Relaxed structures: Fm-3m NaF(100) on I4/mmm Rb2CaH4(001)

2 cells of NaF(100) on 1 of Rb2CaH4(001), with [010] along [010]; the film is strained by −1.9% and −1.9% in the plane and +0.9% along its normal. The learned potential PET-MAD placed the film on the substrate, for up to three pairs of terminations. DFT then relaxed up to 6 Å on each side of the interface, with the rest of the substrate held and the rest of the film rigid, and the same atoms of each slab alone.

The interface (3 Ca, 16 F, 12 H, 16 Na and 6 Rb atoms), relaxed in r2SCAN+rVV10:
53
Lattice="4.459 0 0 0 4.459 0 0 0 51.2" pbc="T T F"
H 0 4.451 6.528
Rb 2.23 2.224 6.624
H 2.227 0.002 8.838
Ca 4.458 0.001 8.82
H 0.004 2.231 8.84
Rb 2.229 2.229 10.994
H 0 0 11.117
H 2.229 2.229 13.87
Rb 0 0 13.994
H 2.229 0 16.172
H 0 2.229 16.172
Ca 2.229 2.229 16.172
Rb 0 0 18.35
H 2.229 2.229 18.474
H 0 0 21.227
Rb 2.229 2.229 21.35
Ca 4.458 0 23.521
H 0.001 2.229 23.523
H 2.228 4.458 23.523
Rb 2.238 2.212 25.701
H 4.439 0.024 25.801
Na 4.379 0.104 28.212
F 2.149 0.127 28.471
F 4.363 2.335 28.474
Na 2.134 2.357 28.739
Na 2.144 0.12 30.833
F 4.373 0.112 30.795
Na 4.368 2.342 30.834
F 2.139 2.348 30.909
F 2.142 0.116 33.15
Na 4.372 0.114 33.133
Na 2.141 2.345 33.175
F 4.37 2.344 33.15
Na 2.14 0.114 35.459
F 4.37 0.114 35.459
F 2.14 2.344 35.459
Na 4.37 2.344 35.459
F 2.14 0.114 37.752
Na 4.37 0.114 37.752
Na 2.14 2.344 37.752
F 4.37 2.344 37.752
Na 2.14 0.114 40.045
F 4.37 0.114 40.045
F 2.14 2.344 40.045
Na 4.37 2.344 40.045
F 2.147 0.118 42.346
F 4.376 2.348 42.346
Na 4.375 0.118 42.354
Na 2.146 2.347 42.354
Na 2.14 0.113 44.641
Na 4.37 2.342 44.641
F 4.37 0.113 44.68
F 2.141 2.343 44.68

The strained slab of Fm-3m NaF(100) alone (16 F and 16 Na atoms), relaxed in r2SCAN+rVV10:
32
Lattice="4.459 0 0 0 4.459 0 0 0 30.24" pbc="T T F"
F 2.137 0.111 7.055
Na 4.366 0.112 7.068
Na 2.136 2.339 7.074
F 4.366 2.341 7.054
Na 2.136 0.11 9.365
F 4.365 0.111 9.368
F 2.136 2.339 9.371
Na 4.365 2.341 9.364
F 2.136 0.111 11.675
Na 4.365 0.112 11.672
Na 2.136 2.34 11.677
F 4.366 2.341 11.675
Na 2.137 0.112 13.98
F 4.366 0.112 13.98
F 2.137 2.342 13.98
Na 4.366 2.342 13.98
F 2.137 0.112 16.273
Na 4.366 0.112 16.273
Na 2.137 2.342 16.273
F 4.366 2.342 16.273
Na 2.137 0.112 18.566
F 4.366 0.112 18.566
F 2.137 2.342 18.566
Na 4.366 2.342 18.566
F 2.143 0.116 20.867
Na 4.372 0.116 20.875
Na 2.142 2.345 20.875
F 4.373 2.346 20.867
Na 2.137 0.111 23.162
F 4.367 0.112 23.201
F 2.137 2.341 23.201
Na 4.366 2.341 23.162
